Relaxed crystal structures

ZrRhSb (F-43m), relaxed in r2SCANh:
{"group": "F-43m", "cell": {"a": 6.279}, "sites": [["Zr", "4a", 0, 0, 0], ["Rh", "4c", 0.25, 0.25, 0.25], ["Sb", "4b", 0.5, 0.5, 0.5]]}

ZrRhSb (P63/mmc), relaxed in r2SCANh:
{"group": "P6_3/mmc", "cell": {"a": 4.615, "c": 6.01}, "sites": [["Zr", "2a", 0, 0, 0], ["Rh", "2c", "1/3", "2/3", 0.25], ["Sb", "2d", "1/3", "2/3", 0.75]]}

VRuSb (P63/mmc), no spin, relaxed in r2SCAN:
{"group": "P6_3/mmc", "cell": {"a": 4.516, "c": 5.369}, "sites": [["V", "2a", 0, 0, 0], ["Ru", "2c", "1/3", "2/3", 0.25], ["Sb", "2d", "1/3", "2/3", 0.75]]}
